Relaxed structures from a DFT study of C2H6 adsorbed on Ge(100)-(2×1), with one Cl on each dimer atom

They can include metastable forms and reference structures, such as a clean host or a free molecule. Learned potentials proposed many of the starting structures, and made any amorphous part.

A slab (C2Cl8Ge56H22), relaxed in r2SCAN+rVV10 with the first 32 atoms held:
88
Lattice="11.3135 0 0 0 11.3135 0 0 0 32" pbc="T T F"
H 3.676 0.848 5.005
H 9.331 0.846 5
H 4.809 1.98 5.005
H 10.467 1.982 5
H 0.846 3.675 5
H 6.505 3.676 5.005
H 1.982 4.811 5
H 7.637 4.809 5.005
H 3.675 6.503 5
H 9.333 6.505 5.005
H 4.811 7.639 5
H 10.465 7.637 5.005
H 0.848 9.333 5.005
H 6.503 9.331 5
H 1.98 10.465 5.005
H 7.639 10.467 5
Ge 2.828 0 5.937
Ge 8.485 0 5.937
Ge 0 2.828 5.937
Ge 5.657 2.828 5.937
Ge 2.828 5.657 5.937
Ge 8.485 5.657 5.937
Ge 0 8.485 5.937
Ge 5.657 8.485 5.937
Ge 1.414 1.414 7.351
Ge 7.071 1.414 7.351
Ge 4.243 4.243 7.351
Ge 9.899 4.243 7.351
Ge 1.414 7.071 7.351
Ge 7.071 7.071 7.351
Ge 4.243 9.899 7.351
Ge 9.899 9.899 7.351
Ge 11.294 0.019 8.757
Ge 2.809 2.848 8.757
Ge 8.504 2.809 8.757
Ge 0.019 5.638 8.758
Ge 5.638 5.676 8.758
Ge 2.848 8.466 8.757
Ge 8.466 8.505 8.758
Ge 5.676 11.294 8.758
Ge 4.243 1.414 10.094
Ge 7.071 4.242 10.093
Ge 9.899 7.071 10.094
Ge 1.414 9.899 10.093
Ge 9.899 1.414 10.242
Ge 1.415 4.243 10.242
Ge 4.242 7.071 10.243
Ge 7.071 9.9 10.243
Ge 2.828 0 11.468
Ge 5.657 2.828 11.468
Ge 8.485 5.657 11.467
Ge 0 8.486 11.467
Ge 8.485 0 11.697
Ge 0 2.829 11.696
Ge 2.829 5.657 11.697
Ge 5.657 8.485 11.697
Ge 1.477 1.352 13.009
Ge 7.008 1.478 13.01
Ge 4.306 4.18 13.009
Ge 9.836 4.306 13.008
Ge 7.134 7.008 13.009
Ge 1.352 7.135 13.009
Ge 9.962 9.837 13.01
Ge 4.18 9.963 13.01
Ge 5.134 0.523 14.263
Ge 3.35 2.306 14.262
Ge 7.963 3.352 14.263
Ge 6.18 5.135 14.263
Ge 10.791 6.179 14.26
Ge 9.008 7.963 14.262
Ge 2.306 9.008 14.263
Ge 0.522 10.792 14.263
Cl 0.003 0.001 16.284
Cl 5.653 0.003 16.285
Cl 2.829 2.83 16.281
Cl 8.485 2.833 16.284
Cl 0 5.655 16.279
Cl 5.654 5.654 16.282
Cl 2.823 8.484 16.284
Cl 8.488 8.48 16.284
H 2.78 5.738 17.669
C 2.907 5.464 18.718
H 1.279 4.025 18.757
H 3.716 4.733 18.768
C 1.618 4.907 19.305
H 0.813 5.645 19.269
H 3.235 6.358 19.254
H 1.748 4.615 20.348

A slab (C2Cl8Ge56H22), relaxed in r2SCAN+rVV10 with the first 32 atoms held:
88
Lattice="11.3135 0 0 0 11.3135 0 0 0 32" pbc="T T F"
H 3.676 0.848 5.005
H 9.331 0.846 5
H 4.809 1.98 5.005
H 10.467 1.982 5
H 0.846 3.675 5
H 6.505 3.676 5.005
H 1.982 4.811 5
H 7.637 4.809 5.005
H 3.675 6.503 5
H 9.333 6.505 5.005
H 4.811 7.639 5
H 10.465 7.637 5.005
H 0.848 9.333 5.005
H 6.503 9.331 5
H 1.98 10.465 5.005
H 7.639 10.467 5
Ge 2.828 0 5.937
Ge 8.485 0 5.937
Ge 0 2.828 5.937
Ge 5.657 2.828 5.937
Ge 2.828 5.657 5.937
Ge 8.485 5.657 5.937
Ge 0 8.485 5.937
Ge 5.657 8.485 5.937
Ge 1.414 1.414 7.351
Ge 7.071 1.414 7.351
Ge 4.243 4.243 7.351
Ge 9.899 4.243 7.351
Ge 1.414 7.071 7.351
Ge 7.071 7.071 7.351
Ge 4.243 9.899 7.351
Ge 9.899 9.899 7.351
Ge 11.294 0.019 8.757
Ge 2.809 2.848 8.757
Ge 8.504 2.809 8.757
Ge 0.019 5.637 8.757
Ge 5.638 5.676 8.758
Ge 2.848 8.466 8.757
Ge 8.465 8.504 8.757
Ge 5.676 11.294 8.757
Ge 4.242 1.414 10.094
Ge 7.07 4.242 10.093
Ge 9.899 7.071 10.093
Ge 1.414 9.899 10.093
Ge 9.899 1.414 10.242
Ge 1.414 4.242 10.242
Ge 4.242 7.071 10.242
Ge 7.07 9.899 10.242
Ge 2.828 0 11.468
Ge 5.657 2.828 11.467
Ge 8.486 5.656 11.466
Ge 0 8.485 11.466
Ge 8.485 0 11.695
Ge 0 2.828 11.696
Ge 2.828 5.657 11.696
Ge 5.656 8.485 11.697
Ge 1.477 1.351 13.009
Ge 7.008 1.476 13.009
Ge 4.305 4.179 13.009
Ge 9.837 4.305 13.008
Ge 7.134 7.007 13.006
Ge 1.351 7.134 13.008
Ge 9.961 9.836 13.008
Ge 4.179 9.962 13.01
Ge 5.135 0.522 14.263
Ge 3.351 2.306 14.262
Ge 7.963 3.349 14.261
Ge 6.181 5.133 14.259
Ge 10.79 6.18 14.261
Ge 9.006 7.963 14.26
Ge 2.303 9.008 14.262
Ge 0.52 10.791 14.261
Cl 2.831 2.827 16.283
Cl 8.482 2.83 16.282
Cl 5.667 5.663 16.279
Cl 11.309 5.661 16.282
Cl 2.824 8.49 16.282
Cl 8.479 8.475 16.281
Cl 5.654 11.312 16.283
Cl 11.309 11.309 16.281
H 5.642 8.518 17.608
C 5.485 8.352 18.675
H 4.766 7.535 18.776
H 7.261 7.138 18.969
H 5.017 9.251 19.082
H 7.507 8.851 19.29
C 6.792 8.031 19.385
H 6.635 7.856 20.451

A slab (C2Cl8Ge56H22), relaxed in r2SCAN+rVV10 with the first 32 atoms held:
88
Lattice="11.3135 0 0 0 11.3135 0 0 0 32" pbc="T T F"
H 3.676 0.848 5.005
H 9.331 0.846 5
H 4.809 1.98 5.005
H 10.467 1.982 5
H 0.846 3.675 5
H 6.505 3.676 5.005
H 1.982 4.811 5
H 7.637 4.809 5.005
H 3.675 6.503 5
H 9.333 6.505 5.005
H 4.811 7.639 5
H 10.465 7.637 5.005
H 0.848 9.333 5.005
H 6.503 9.331 5
H 1.98 10.465 5.005
H 7.639 10.467 5
Ge 2.828 0 5.937
Ge 8.485 0 5.937
Ge 0 2.828 5.937
Ge 5.657 2.828 5.937
Ge 2.828 5.657 5.937
Ge 8.485 5.657 5.937
Ge 0 8.485 5.937
Ge 5.657 8.485 5.937
Ge 1.414 1.414 7.351
Ge 7.071 1.414 7.351
Ge 4.243 4.243 7.351
Ge 9.899 4.243 7.351
Ge 1.414 7.071 7.351
Ge 7.071 7.071 7.351
Ge 4.243 9.899 7.351
Ge 9.899 9.899 7.351
Ge 11.294 0.019 8.757
Ge 2.809 2.848 8.757
Ge 8.504 2.809 8.757
Ge 0.019 5.638 8.757
Ge 5.638 5.676 8.758
Ge 2.848 8.466 8.757
Ge 8.466 8.505 8.758
Ge 5.676 11.294 8.757
Ge 4.243 1.415 10.092
Ge 7.071 4.242 10.093
Ge 9.899 7.072 10.093
Ge 1.414 9.899 10.093
Ge 9.899 1.415 10.242
Ge 1.414 4.243 10.242
Ge 4.242 7.071 10.242
Ge 7.071 9.9 10.242
Ge 2.829 0.001 11.465
Ge 5.657 2.829 11.467
Ge 8.485 5.657 11.466
Ge -0.001 8.486 11.467
Ge 8.485 0 11.697
Ge 0 2.83 11.695
Ge 2.828 5.658 11.696
Ge 5.657 8.486 11.696
Ge 1.478 1.353 13.005
Ge 7.008 1.478 13.009
Ge 4.305 4.181 13.009
Ge 9.836 4.307 13.009
Ge 7.134 7.008 13.007
Ge 1.351 7.135 13.009
Ge 9.962 9.837 13.009
Ge 4.18 9.964 13.007
Ge 5.134 0.523 14.262
Ge 3.35 2.307 14.261
Ge 7.963 3.352 14.262
Ge 6.179 5.136 14.262
Ge 10.791 6.179 14.263
Ge 9.006 7.963 14.263
Ge 2.306 9.01 14.259
Ge 0.523 10.794 14.259
Cl 0.004 0.015 16.277
Cl 5.65 0.002 16.283
Cl 2.83 2.826 16.282
Cl 8.482 2.832 16.283
Cl 0.006 5.647 16.279
Cl 5.657 5.657 16.282
Cl 2.826 8.489 16.28
Cl 8.472 8.49 16.278
H 0.044 8.588 17.749
C 11.227 8.34 18.804
H 1.592 6.966 18.902
H 10.447 7.579 18.865
H 10.858 9.236 19.307
C 1.217 7.851 19.42
H 1.993 8.617 19.365
H 1.088 7.588 20.471
